Relaxed point defects in MoW2Te6 (Cmcm)

Each is one defect in a periodic cell, named by the atoms that it adds and removes. Nearby atoms may have rearranged, and its site needn't be the most stable one. Unless it was free, the lattice is the bulk crystal's, which may come from another functional.

One Te vacancy (Mo6Te35W12, charge -2), relaxed in r2SCAN+rVV10:
53
Lattice="5.3119 -9.2002 0 5.3119 9.2002 0 0 0 14.1918" pbc="T T T"
Te 5.306 -5.11 1.742
Te 5.324 1.019 1.742
Te 5.319 7.15 1.731
Te 3.539 -2.044 1.759
Te 7.09 -2.046 1.76
Te 1.767 1.017 1.754
Te 8.857 1.017 1.762
Te 3.538 4.099 1.752
Te 7.085 4.085 1.76
W 3.557 2.046 3.533
Mo 5.316 -7.139 3.553
W 3.556 -4.087 3.556
W 7.069 -4.092 3.551
W 1.758 -1.026 3.553
Mo 5.315 -1.004 3.554
W 8.884 -1.028 3.554
W 7.078 2.04 3.556
Mo 5.317 5.128 3.552
Te 7.088 -2.047 5.343
Te 1.782 1.025 5.341
Te 8.856 1.018 5.348
Te 3.538 4.081 5.338
Te 5.311 -5.111 5.362
Te 3.539 -2.038 5.352
Te 5.303 1.028 5.36
Te 7.083 4.085 5.352
Te 5.32 7.149 5.373
Te 5.37 -7.101 8.796
Te 7.057 -4.164 8.821
Te 3.515 -4.066 8.821
Te 8.877 -1.056 8.804
Te 7.019 2.015 8.849
Te 5.301 -0.932 8.852
Te 1.845 -0.841 8.904
Te 5.202 4.92 8.902
Mo 5.264 -5.103 10.638
W 7.088 -2.054 10.609
W 3.586 -2.044 10.619
W 8.882 0.995 10.601
W 3.325 3.782 10.646
W 7.127 4.032 10.629
Mo 5.317 7.131 10.593
Mo 5.297 1.059 10.749
W 1.872 1.331 10.662
Te 1.782 -0.917 12.322
Te 5.232 5.032 12.316
Te 5.31 -7.161 12.423
Te 3.51 -4.059 12.444
Te 7.087 -4.101 12.405
Te 8.89 -1.058 12.38
Te 5.346 -1.034 12.434
Te 7.144 2.013 12.432
Te 3.606 1.992 12.629

One Te vacancy (Mo6Te35W12, charge -1, atomic moments summing to 0.9 μB), relaxed in r2SCAN+rVV10:
53
Lattice="5.3119 -9.2002 0 5.3119 9.2002 0 0 0 14.1918" pbc="T T T"
Te 5.308 -5.11 1.744
Te 5.324 1.016 1.743
Te 5.316 7.152 1.74
Te 3.54 -2.046 1.761
Te 7.087 -2.047 1.76
Te 1.768 1.017 1.754
Te 8.856 1.017 1.762
Te 3.54 4.097 1.755
Te 7.084 4.086 1.758
W 3.557 2.044 3.533
Mo 5.318 -7.141 3.551
W 3.552 -4.089 3.554
W 7.075 -4.09 3.551
W 1.763 -1.022 3.552
Mo 5.318 -1.008 3.554
W 8.874 -1.027 3.554
W 7.078 2.044 3.553
Mo 5.317 5.125 3.553
Te 3.54 -2.042 5.347
Te 7.086 -2.049 5.345
Te 1.782 1.026 5.339
Te 8.856 1.02 5.344
Te 3.54 4.077 5.338
Te 7.082 4.085 5.35
Te 5.312 -5.112 5.358
Te 5.304 1.027 5.355
Te 5.318 7.151 5.364
Te 5.401 -7.128 8.822
Te 7.088 -4.177 8.84
Te 3.522 -4.074 8.829
Te 8.859 -1.043 8.794
Te 5.288 -0.95 8.855
Te 1.82 -0.872 8.874
Te 7.021 2.029 8.853
Te 5.217 4.972 8.882
Mo 5.286 -5.116 10.637
W 7.094 -2.052 10.608
W 3.543 -2.035 10.617
W 8.877 0.987 10.603
W 7.09 4.061 10.625
Mo 5.294 7.154 10.597
Mo 5.256 1.068 10.719
W 1.91 1.241 10.67
W 3.419 3.826 10.663
Te 5.328 -7.174 12.413
Te 3.517 -4.069 12.428
Te 7.101 -4.106 12.402
Te 5.327 -1.032 12.422
Te 8.867 -1.044 12.396
Te 1.766 -0.944 12.356
Te 7.122 2.025 12.423
Te 5.246 5.069 12.35
Te 3.595 2.013 12.624

One W vacancy (Mo6Te36W11, charge -4, atomic moments summing to 1.6 μB), loosely relaxed in r2SCAN+rVV10:
53
Lattice="5.3119 -9.2002 0 5.3119 9.2002 0 0 0 14.1918" pbc="T T T"
Te 7.118 -2.053 1.62
Te 5.251 7.145 1.635
Te 8.859 0.96 1.717
Te 5.323 -5.118 1.755
Te 1.741 1.032 1.77
Te 5.334 1.061 1.803
Te 7.101 4.089 1.764
Te 3.526 -1.941 1.869
Te 3.558 3.997 1.937
Mo 5.23 -7.183 3.546
W 3.565 -4.106 3.543
W 7.025 -3.932 3.543
W 8.847 -1.121 3.543
W 1.522 -1.011 3.541
Mo 5.544 -1.048 3.543
W 7.197 2.019 3.541
Mo 5.389 5.275 3.547
Te 3.524 -1.94 5.215
Te 3.556 4.008 5.163
Te 5.322 -5.118 5.329
Te 1.734 1.031 5.328
Te 5.323 1.061 5.268
Te 7.102 4.087 5.327
Te 8.854 0.959 5.37
Te 7.122 -2.054 5.464
Te 5.254 7.148 5.452
Te 5.31 -7.152 8.808
Te 7.086 -4.092 8.832
Te 1.773 -1.013 8.819
Te 5.308 -1.014 8.811
Te 7.087 2.05 8.817
Te 5.307 5.104 8.816
Te 3.536 -4.079 8.858
Te 8.845 -1.014 8.875
Te 3.537 2.043 8.862
Mo 5.326 -5.131 10.64
W 7.037 -2.061 10.644
W 3.545 -2.011 10.639
W 1.724 1.007 10.642
Mo 5.343 0.998 10.639
W 8.859 1.065 10.642
W 3.545 4.112 10.64
W 7.053 4.076 10.641
Mo 5.34 7.133 10.636
Te 3.538 -4.078 12.423
Te 8.852 -1.016 12.406
Te 3.539 2.043 12.419
Te 5.311 -7.148 12.471
Te 7.09 -4.095 12.454
Te 1.772 -1.016 12.456
Te 5.307 -1.013 12.472
Te 7.084 2.046 12.463
Te 5.308 5.108 12.459

One W vacancy (Mo6Te36W11, charge -2, atomic moments summing to 1.8 μB), loosely relaxed in r2SCAN+rVV10:
53
Lattice="5.3119 -9.2002 0 5.3119 9.2002 0 0 0 14.1918" pbc="T T T"
Te 7.128 -2.065 1.631
Te 8.839 0.948 1.705
Te 7.124 4.099 1.732
Te 5.259 7.136 1.653
Te 5.328 -5.126 1.765
Te 1.69 1.044 1.775
Te 5.362 1.083 1.837
Te 3.526 -1.944 1.861
Te 3.567 3.918 1.999
Mo 5.178 -7.198 3.546
W 3.558 -4.111 3.545
W 7.028 -3.966 3.546
W 8.845 -1.107 3.545
W 1.547 -1.005 3.546
Mo 5.532 -1.039 3.542
W 7.227 2.071 3.543
Mo 5.43 5.224 3.542
Te 3.563 3.919 5.089
Te 3.528 -1.943 5.227
Te 5.354 1.09 5.241
Te 5.326 -5.125 5.327
Te 1.688 1.04 5.324
Te 8.836 0.948 5.385
Te 7.123 4.099 5.356
Te 5.259 7.132 5.434
Te 7.127 -2.06 5.457
Te 5.31 -7.145 8.822
Te 3.536 -4.069 8.842
Te 7.08 -4.084 8.849
Te 1.77 -1.007 8.836
Te 5.307 -1.009 8.823
Te 3.534 2.052 8.841
Te 7.082 2.056 8.843
Te 5.308 5.113 8.831
Te 8.847 -1.011 8.86
Mo 5.299 -5.117 10.639
W 3.546 -2.026 10.639
W 7.055 -2.038 10.642
W 1.748 1.03 10.64
Mo 5.305 1.015 10.638
W 8.863 1.044 10.639
W 3.546 4.09 10.639
W 7.073 4.1 10.64
Mo 5.317 7.147 10.638
Te 3.538 -4.068 12.437
Te 7.082 -4.087 12.432
Te 1.77 -1.008 12.44
Te 8.852 -1.01 12.421
Te 3.536 2.052 12.437
Te 7.082 2.055 12.436
Te 5.31 5.114 12.448
Te 5.31 -7.143 12.456
Te 5.307 -1.008 12.456

One W vacancy (Mo6Te36W11, charge -3, atomic moments summing to 0.9 μB), relaxed in r2SCAN+rVV10:
53
Lattice="5.3119 -9.2002 0 5.3119 9.2002 0 0 0 14.1918" pbc="T T T"
Te 7.117 -2.05 1.577
Te 8.797 0.945 1.696
Te 7.157 4.119 1.714
Te 5.246 7.13 1.672
Te 5.361 -5.143 1.811
Te 1.689 1.028 1.763
Te 3.529 -1.935 1.852
Te 5.325 1.104 1.884
Te 3.574 3.929 1.993
Mo 5.163 -7.279 3.543
W 3.559 -4.082 3.544
W 7.075 -3.871 3.544
Mo 5.554 -1.075 3.542
W 8.792 -1.117 3.543
W 1.556 -1.012 3.541
W 7.22 2.122 3.546
Mo 5.455 5.201 3.544
Te 3.57 3.935 5.093
Te 3.528 -1.933 5.232
Te 5.32 1.109 5.203
Te 5.36 -5.145 5.277
Te 1.69 1.027 5.33
Te 8.8 0.944 5.393
Te 7.156 4.12 5.377
Te 5.248 7.131 5.413
Te 7.115 -2.043 5.508
Te 5.31 -7.15 8.814
Te 3.541 -4.072 8.835
Te 1.77 -1.01 8.834
Te 5.307 -1.011 8.824
Te 3.532 2.046 8.841
Te 7.083 2.058 8.842
Te 5.31 5.106 8.829
Te 7.081 -4.091 8.85
Te 8.847 -1.012 8.861
Mo 5.297 -5.124 10.639
W 3.547 -2.032 10.64
W 7.055 -2.042 10.643
W 1.742 1.026 10.642
Mo 5.304 1.013 10.639
W 8.866 1.045 10.64
W 3.549 4.084 10.64
W 7.08 4.103 10.641
Mo 5.319 7.142 10.637
Te 3.542 -4.073 12.445
Te 7.084 -4.094 12.434
Te 1.769 -1.012 12.444
Te 8.854 -1.013 12.42
Te 3.533 2.046 12.44
Te 7.081 2.055 12.435
Te 5.312 5.11 12.449
Te 5.309 -7.147 12.465
Te 5.306 -1.011 12.458

One W vacancy (Mo6Te36W11, charge -1, atomic moments summing to 0.9 μB), relaxed in r2SCAN+rVV10:
53
Lattice="5.3119 -9.2002 0 5.3119 9.2002 0 0 0 14.1918" pbc="T T T"
Te 8.862 0.955 1.617
Te 5.312 -5.101 1.74
Te 7.13 -2.079 1.677
Te 5.26 7.146 1.69
Te 3.524 -1.939 1.84
Te 1.632 1.064 1.765
Te 5.426 1.075 1.848
Te 7.095 4.091 1.761
Te 3.549 3.829 1.952
Mo 5.086 -7.121 3.543
W 3.562 -4.099 3.544
W 7.046 -4.045 3.545
W 1.587 -0.969 3.545
Mo 5.501 -1.044 3.546
W 8.841 -1.036 3.545
W 7.348 2.035 3.545
Mo 5.348 5.188 3.545
Te 3.554 3.83 5.138
Te 5.312 -5.103 5.349
Te 3.524 -1.94 5.251
Te 1.643 1.069 5.313
Te 5.439 1.068 5.26
Te 7.095 4.092 5.328
Te 7.133 -2.077 5.413
Te 5.263 7.146 5.399
Te 8.866 0.955 5.471
Te 5.311 -7.139 8.832
Te 3.536 -4.064 8.844
Te 7.083 -4.082 8.849
Te 1.77 -1.005 8.838
Te 5.311 -1.007 8.823
Te 3.538 2.052 8.841
Te 7.083 2.062 8.846
Te 5.308 5.117 8.83
Te 8.848 -1.012 8.861
Mo 5.3 -5.109 10.639
W 3.547 -2.021 10.638
W 7.057 -2.037 10.64
W 1.753 1.033 10.639
Mo 5.308 1.017 10.637
W 8.859 1.043 10.639
W 3.548 4.09 10.639
W 7.071 4.105 10.64
Mo 5.316 7.149 10.639
Te 5.31 -7.139 12.444
Te 3.537 -4.063 12.435
Te 7.085 -4.084 12.431
Te 1.771 -1.005 12.437
Te 8.852 -1.011 12.419
Te 3.54 2.052 12.434
Te 7.082 2.06 12.432
Te 5.309 5.118 12.447
Te 5.311 -1.006 12.453

One Mo vacancy (Mo5Te36W12, charge -4, atomic moments summing to 1.6 μB), relaxed in r2SCAN+rVV10:
53
Lattice="5.3119 -9.2002 0 5.3119 9.2002 0 0 0 14.1918" pbc="T T T"
Te 3.577 -2.047 1.585
Te 7.021 -2.07 1.665
Te 5.281 0.959 1.686
Te 3.601 4.109 1.72
Te 8.827 1.023 1.797
Te 1.802 1.066 1.813
Te 7.133 4.039 1.815
Te 5.31 7.256 1.845
Te 5.341 -5.201 1.933
W 7.213 -3.993 3.542
W 3.536 -3.873 3.542
W 2.009 -1.078 3.534
Mo 5.254 -1.097 3.54
W 8.643 -1.044 3.539
W 6.95 1.907 3.55
W 3.672 2.091 3.532
Mo 5.326 5.112 3.539
Te 5.337 -5.194 5.162
Te 1.762 1.082 5.207
Te 5.31 7.256 5.232
Te 8.788 1.006 5.334
Te 7.129 4.044 5.27
Te 7.021 -2.072 5.416
Te 5.259 0.957 5.394
Te 3.602 4.104 5.358
Te 3.574 -2.039 5.493
Te 3.541 -4.087 8.829
Te 7.078 -4.088 8.833
Te 1.764 -1.006 8.828
Te 8.854 -1.007 8.812
Te 3.539 2.056 8.821
Te 7.078 2.05 8.818
Te 5.308 -7.159 8.858
Te 5.308 -1.014 8.873
Te 5.314 5.12 8.857
Mo 5.301 -5.094 10.641
W 3.506 -2.057 10.646
W 7.115 -2.047 10.637
W 1.797 1.016 10.643
W 8.813 1.006 10.642
Mo 5.308 1.063 10.643
W 3.526 4.077 10.644
W 7.1 4.075 10.643
Mo 5.302 7.184 10.643
Te 5.307 -7.158 12.427
Te 7.078 -4.084 12.447
Te 5.315 -1.016 12.412
Te 5.316 5.119 12.43
Te 3.546 -4.089 12.46
Te 1.764 -1.005 12.463
Te 8.852 -1.009 12.466
Te 3.539 2.052 12.467
Te 7.08 2.054 12.466

One Mo vacancy (Mo5Te36W12, charge -2, atomic moments summing to 1.8 μB), relaxed in r2SCAN+rVV10:
53
Lattice="5.3119 -9.2002 0 5.3119 9.2002 0 0 0 14.1918" pbc="T T T"
Te 3.589 -2.062 1.615
Te 7.029 -2.059 1.652
Te 5.31 0.95 1.686
Te 3.579 4.094 1.735
Te 1.839 1.062 1.821
Te 8.795 1.051 1.819
Te 7.093 4.061 1.773
Te 5.305 7.257 1.849
Te 5.33 -5.255 1.995
W 7.201 -3.971 3.538
W 3.472 -3.939 3.545
W 1.988 -1.059 3.536
Mo 5.29 -1.09 3.544
W 3.702 2.052 3.535
Mo 5.323 5.099 3.543
W 8.64 -1.041 3.55
W 6.932 1.992 3.555
Te 5.319 -5.263 5.08
Te 1.794 1.084 5.207
Te 5.311 7.256 5.237
Te 8.755 1.028 5.333
Te 3.574 4.091 5.344
Te 7.09 4.069 5.322
Te 7.023 -2.071 5.436
Te 5.286 0.951 5.404
Te 3.582 -2.051 5.468
Te 5.313 -7.151 8.832
Te 3.543 -4.085 8.842
Te 7.086 -4.086 8.848
Te 1.771 -1.008 8.842
Te 8.858 -1.007 8.828
Te 3.541 2.058 8.838
Te 7.086 2.055 8.837
Te 5.315 5.127 8.832
Te 5.313 -1.014 8.853
Mo 5.308 -5.12 10.64
W 3.534 -2.046 10.642
W 7.095 -2.037 10.637
W 1.767 1.031 10.64
Mo 5.312 1.037 10.639
W 8.853 1.023 10.639
W 3.555 4.095 10.641
W 7.075 4.096 10.639
Mo 5.307 7.162 10.64
Te 5.313 -7.15 12.448
Te 3.544 -4.087 12.438
Te 7.087 -4.084 12.432
Te 1.771 -1.008 12.442
Te 5.318 -1.013 12.426
Te 8.857 -1.007 12.447
Te 3.544 2.056 12.442
Te 7.088 2.057 12.44
Te 5.318 5.127 12.447

One Mo vacancy (Mo5Te36W12, charge -3, atomic moments summing to 0.9 μB), relaxed in r2SCAN+rVV10:
53
Lattice="5.3119 -9.2002 0 5.3119 9.2002 0 0 0 14.1918" pbc="T T T"
Te 3.58 -2.05 1.561
Te 7.016 -2.065 1.661
Te 5.279 0.948 1.675
Te 3.618 4.117 1.713
Te 8.801 1.03 1.801
Te 7.127 4.039 1.813
Te 5.302 7.266 1.845
Te 1.811 1.081 1.86
Te 5.345 -5.247 1.998
W 7.234 -3.986 3.536
W 3.508 -3.858 3.54
W 2.015 -1.101 3.531
Mo 5.245 -1.1 3.539
W 8.637 -1.039 3.546
W 6.935 1.909 3.55
W 3.704 2.102 3.533
Mo 5.331 5.122 3.54
Te 5.335 -5.252 5.074
Te 1.769 1.103 5.161
Te 5.308 7.265 5.236
Te 8.764 1.008 5.341
Te 7.123 4.043 5.273
Te 7.008 -2.077 5.419
Te 5.257 0.946 5.405
Te 3.613 4.112 5.36
Te 3.574 -2.04 5.512
Te 5.308 -7.156 8.846
Te 3.539 -4.09 8.838
Te 7.084 -4.089 8.847
Te 1.765 -1.008 8.841
Te 8.854 -1.008 8.821
Te 3.538 2.062 8.834
Te 7.081 2.053 8.83
Te 5.316 5.126 8.838
Te 5.31 -1.014 8.866
Mo 5.303 -5.112 10.643
W 3.52 -2.056 10.645
W 7.106 -2.041 10.639
W 1.776 1.026 10.644
W 8.833 1.012 10.643
Mo 5.308 1.051 10.643
W 3.549 4.092 10.646
W 7.081 4.089 10.642
Mo 5.3 7.169 10.644
Te 5.307 -7.156 12.441
Te 7.084 -4.084 12.439
Te 1.765 -1.009 12.449
Te 5.315 -1.015 12.419
Te 5.319 5.125 12.45
Te 3.542 -4.092 12.45
Te 8.853 -1.009 12.461
Te 3.54 2.058 12.454
Te 7.082 2.056 12.454

One Mo vacancy (Mo5Te36W12, charge -5, atomic moments summing to 0.9 μB), relaxed in r2SCAN+rVV10:
53
Lattice="5.3119 -9.2002 0 5.3119 9.2002 0 0 0 14.1918" pbc="T T T"
Te 3.575 -2.039 1.593
Te 7.033 -2.064 1.67
Te 5.294 0.966 1.692
Te 3.596 4.109 1.719
Te 5.336 -5.146 1.837
Te 8.864 1.035 1.831
Te 1.807 1.051 1.779
Te 7.138 4.04 1.819
Te 5.311 7.258 1.852
W 7.195 -4.004 3.534
W 3.559 -3.877 3.531
W 2.009 -1.068 3.537
Mo 5.261 -1.092 3.538
W 3.652 2.086 3.519
Mo 5.323 5.11 3.539
W 8.647 -1.044 3.551
W 6.958 1.905 3.558
Te 5.33 -5.197 5.172
Te 1.748 1.069 5.219
Te 5.316 7.25 5.237
Te 3.587 4.098 5.348
Te 7.139 4.051 5.264
Te 7.022 -2.081 5.411
Te 5.25 0.966 5.387
Te 8.784 0.999 5.362
Te 3.579 -2.044 5.478
Te 3.547 -4.087 8.821
Te 7.069 -4.087 8.818
Te 1.766 -1.004 8.82
Te 8.854 -1.01 8.806
Te 7.071 2.048 8.81
Te 3.536 2.051 8.808
Te 5.307 -7.161 8.873
Te 5.307 -1.016 8.884
Te 5.311 5.114 8.883
Mo 5.305 -5.071 10.645
W 3.496 -2.063 10.649
W 7.125 -2.056 10.638
W 1.82 1.01 10.645
W 8.79 0.996 10.642
Mo 5.3 1.075 10.645
W 3.492 4.059 10.646
W 7.123 4.06 10.646
Mo 5.303 7.206 10.645
Te 5.305 -7.161 12.414
Te 5.315 -1.017 12.405
Te 5.314 5.114 12.408
Te 3.551 -4.087 12.478
Te 7.069 -4.081 12.467
Te 1.768 -1 12.477
Te 8.852 -1.01 12.476
Te 3.538 2.046 12.487
Te 7.076 2.049 12.477

One Mo vacancy (Mo5Te36W12, charge -1, atomic moments summing to 0.9 μB), relaxed in r2SCAN+rVV10:
53
Lattice="5.3119 -9.2002 0 5.3119 9.2002 0 0 0 14.1918" pbc="T T T"
Te 5.312 0.954 1.596
Te 3.589 -2.065 1.655
Te 7.025 -2.065 1.69
Te 1.9 1.064 1.833
Te 8.717 1.058 1.799
Te 3.559 4.097 1.753
Te 7.095 4.089 1.767
Te 5.306 7.264 1.832
Te 5.324 -5.353 1.954
W 3.526 -4 3.546
W 7.132 -4.027 3.543
W 1.965 -1.054 3.541
Mo 5.29 -1.027 3.545
W 8.668 -1.013 3.545
W 3.823 2.05 3.54
W 6.822 2.047 3.548
Mo 5.323 5.112 3.544
Te 5.321 -5.352 5.138
Te 1.885 1.071 5.232
Te 8.709 1.053 5.305
Te 3.558 4.096 5.332
Te 7.093 4.09 5.326
Te 5.307 7.265 5.254
Te 3.589 -2.06 5.431
Te 7.026 -2.068 5.399
Te 5.304 0.955 5.492
Te 5.313 -7.151 8.832
Te 3.544 -4.083 8.843
Te 7.084 -4.084 8.846
Te 1.773 -1.007 8.84
Te 8.855 -1.006 8.832
Te 3.541 2.062 8.842
Te 7.085 2.061 8.846
Te 5.315 5.132 8.833
Te 5.313 -1.015 8.854
Mo 5.309 -5.121 10.639
W 3.535 -2.045 10.641
W 7.091 -2.038 10.638
W 1.766 1.032 10.639
Mo 5.308 1.034 10.639
W 8.855 1.025 10.639
W 3.553 4.1 10.639
W 7.074 4.103 10.639
Mo 5.307 7.166 10.639
Te 5.314 -7.152 12.446
Te 3.546 -4.085 12.437
Te 7.085 -4.082 12.43
Te 1.773 -1.006 12.438
Te 5.317 -1.015 12.425
Te 8.856 -1.006 12.444
Te 3.542 2.062 12.436
Te 7.086 2.062 12.432
Te 5.316 5.133 12.444

One interstitial Te atom (Mo6Te37W12, charge -2), relaxed in r2SCAN+rVV10:
55
Lattice="5.3119 -9.2002 0 5.3119 9.2002 0 0 0 14.1918" pbc="T T T"
Te 7.071 -2.06 1.923
Te 5.286 1.025 1.915
Te 8.866 1.027 1.915
Te 5.211 -5.065 2.027
Te 3.495 -2.076 1.96
Te 1.764 0.904 2.034
Te 3.624 4.132 2.027
Te 7.069 4.102 1.96
Te 5.321 7.124 1.96
Mo 5.302 -7.163 3.75
W 7.078 -4.074 3.746
Mo 5.283 -1.022 3.709
W 8.862 -1.014 3.711
W 7.081 2.043 3.713
W 3.466 -4.069 3.825
W 1.752 -1.098 3.825
W 3.544 2.038 3.75
Mo 5.377 5.139 3.836
Te 5.299 -5.111 5.524
Te 7.071 -2.021 5.489
Te 1.765 1.007 5.53
Te 5.315 1.01 5.497
Te 8.837 1.012 5.503
Te 3.535 4.086 5.526
Te 3.551 -2.039 5.576
Te 7.078 4.038 5.582
Te 5.268 7.167 5.583
Te 5.299 -1.03 8.607
Te 8.891 -1.034 8.605
Te 7.084 2.095 8.608
Te 5.319 -7.157 8.663
Te 3.542 -4.08 8.693
Te 7.089 -4.074 8.659
Te 1.785 -1.049 8.703
Te 3.556 2.05 8.659
Te 5.332 5.12 8.679
Mo 5.312 -5.111 10.443
W 7.096 -1.967 10.364
W 1.782 1.009 10.44
Mo 5.383 0.998 10.361
W 8.787 0.992 10.352
W 3.558 4.1 10.432
W 3.575 -2.048 10.479
W 7.082 4.09 10.475
Mo 5.3 7.143 10.476
Te 5.228 -7.211 12.159
Te 7.098 -3.971 12.15
Te 5.354 -0.992 12.232
Te 8.84 -0.991 12.227
Te 3.641 2.007 12.162
Te 7.092 2.029 12.226
Te 3.57 -4.092 12.273
Te 1.785 -1.009 12.26
Te 5.303 5.104 12.274
Te 1.782 3.069 14.189

One interstitial Te atom (Mo6Te37W12, charge -1, atomic moments summing to 0.8 μB), relaxed in r2SCAN+rVV10:
55
Lattice="5.3119 -9.2002 0 5.3119 9.2002 0 0 0 14.1918" pbc="T T T"
Te 1.791 3.07 0
Te 7.037 -2.085 1.913
Te 5.256 0.991 1.901
Te 8.826 0.998 1.914
Te 7.034 4.073 1.934
Te 5.288 7.096 1.937
Te 5.147 -5.101 2.021
Te 3.468 -2.103 1.957
Te 1.712 0.846 2.039
Te 3.539 4.074 2.025
Mo 5.267 -7.191 3.747
W 7.006 -4.1 3.734
W 8.835 -1.051 3.702
Mo 5.261 -1.043 3.704
W 3.502 1.974 3.739
W 7.036 2.024 3.702
W 3.423 -4.101 3.815
W 1.713 -1.142 3.817
Mo 5.328 5.101 3.791
Te 5.252 -5.139 5.529
Te 7.045 -2.049 5.484
Te 1.727 0.964 5.532
Te 5.286 0.986 5.496
Te 8.801 0.985 5.489
Te 3.486 4.048 5.495
Te 3.527 -2.068 5.564
Te 7.023 4.021 5.569
Te 5.232 7.115 5.571
Te 5.322 -1.002 8.615
Te 8.928 -0.981 8.618
Te 7.142 2.112 8.624
Te 5.367 -7.12 8.686
Te 3.571 -4.055 8.698
Te 7.126 -4.032 8.661
Te 1.81 -1.019 8.709
Te 3.6 2.076 8.658
Te 5.369 5.148 8.689
W 7.13 -1.92 10.371
Mo 5.428 1.026 10.37
W 8.844 1.032 10.396
W 3.596 4.129 10.433
Mo 5.353 -5.056 10.456
W 3.6 -2.024 10.484
W 1.841 1.037 10.453
W 7.122 4.114 10.487
Mo 5.328 7.178 10.486
Te 7.149 -3.914 12.142
Te 5.311 -7.153 12.173
Te 5.382 -0.964 12.237
Te 8.874 -0.962 12.249
Te 3.707 2.039 12.159
Te 7.131 2.058 12.248
Te 3.599 -4.058 12.285
Te 1.819 -0.984 12.27
Te 5.34 5.134 12.28

One interstitial W atom (Mo6Te36W13, charge +4), relaxed in r2SCAN+rVV10:
55
Lattice="5.3119 -9.2002 0 5.3119 9.2002 0 0 0 14.1918" pbc="T T T"
Te 7.086 4.081 1.719
Te 5.302 7.178 1.729
Te 5.301 -5.178 1.8
Te 3.541 -2.027 1.751
Te 7.076 -2.044 1.758
Te 5.315 1.007 1.75
Te 8.83 1.008 1.758
Te 1.744 1.076 1.826
Te 3.537 4.046 1.814
W 3.527 -4.07 3.534
W 1.759 -1.029 3.545
Mo 5.344 5.147 3.52
Mo 5.242 -7.184 3.617
W 7.063 -4.048 3.57
Mo 5.311 -1.023 3.568
W 8.858 -1.029 3.563
W 3.598 2.004 3.604
W 7.071 2.058 3.554
Te 3.558 4.102 5.336
Te 7.08 4.102 5.34
Te 5.284 -5.1 5.365
Te 3.519 -2.055 5.351
Te 7.078 -2.053 5.382
Te 1.763 1.004 5.373
Te 5.333 1.004 5.4
Te 8.802 0.993 5.396
Te 5.317 7.148 5.357
Te 5.292 -7.174 8.838
Te 3.524 -4.072 8.797
Te 7.092 -4.07 8.822
Te 1.779 -1.018 8.807
Te 5.334 -1.013 8.827
Te 8.847 -1.015 8.831
Te 3.567 2.033 8.833
Te 5.365 5.139 8.78
Te 7.083 2.03 8.85
Mo 5.26 -5.09 10.592
W 3.552 -2.04 10.619
W 7.086 -2.03 10.643
W 1.773 0.981 10.615
W 3.624 4.126 10.565
W 7.084 4.079 10.634
Mo 5.311 7.155 10.625
Mo 5.33 0.991 10.66
W 8.829 0.989 10.659
Te 5.317 -7.124 12.384
Te 3.536 -4.076 12.433
Te 7.114 -4.14 12.357
Te 1.779 -1.025 12.428
Te 5.313 -1.044 12.448
Te 3.548 2.113 12.379
Te 5.333 5.125 12.438
Te 8.864 -1.041 12.453
Te 7.085 2.051 12.463
W 1.773 3.07 14.187

One interstitial W atom (Mo6Te36W13, charge +2), relaxed in r2SCAN+rVV10:
55
Lattice="5.3119 -9.2002 0 5.3119 9.2002 0 0 0 14.1918" pbc="T T T"
Te 7.08 -1.954 1.539
Te 5.401 0.972 1.566
Te 8.723 0.95 1.6
Te 5.25 -5.09 1.733
Te 1.761 0.975 1.744
Te 3.594 4.107 1.733
Te 7.066 4.059 1.687
Te 5.281 7.157 1.726
Te 3.555 -2.041 1.768
Mo 4.933 -7.362 3.531
W 7.079 -6.112 3.528
W 3.463 -4.104 3.528
W 7.091 -3.637 3.527
W 1.743 -1.065 3.529
Mo 5.43 -0.974 3.527
W 8.773 -1.026 3.53
W 3.915 1.841 3.528
W 7.054 2.022 3.53
Mo 5.372 5.126 3.53
Te 5.251 -5.089 5.322
Te 3.559 -2.041 5.289
Te 1.762 0.976 5.313
Te 3.591 4.109 5.326
Te 5.285 7.158 5.333
Te 7.068 4.059 5.372
Te 7.081 -1.956 5.517
Te 8.724 0.948 5.461
Te 5.402 0.971 5.493
Te 5.314 -7.146 8.833
Te 3.54 -4.077 8.838
Te 1.772 -1.013 8.839
Te 5.307 -1.017 8.844
Te 3.538 2.054 8.842
Te 5.314 5.12 8.83
Te 7.082 -4.084 8.85
Te 8.858 -1.014 8.851
Te 7.084 2.059 8.857
Mo 5.3 -5.116 10.636
W 3.538 -2.044 10.634
W 7.075 -2.04 10.634
W 1.76 1.027 10.634
Mo 5.302 1.02 10.634
W 8.864 1.029 10.635
W 3.551 4.093 10.633
W 7.076 4.107 10.634
Mo 5.315 7.15 10.633
Te 5.315 -7.147 12.437
Te 3.539 -4.077 12.432
Te 7.084 -4.084 12.42
Te 1.772 -1.014 12.427
Te 5.307 -1.018 12.424
Te 8.859 -1.015 12.415
Te 3.539 2.054 12.425
Te 7.084 2.059 12.412
Te 5.313 5.121 12.435
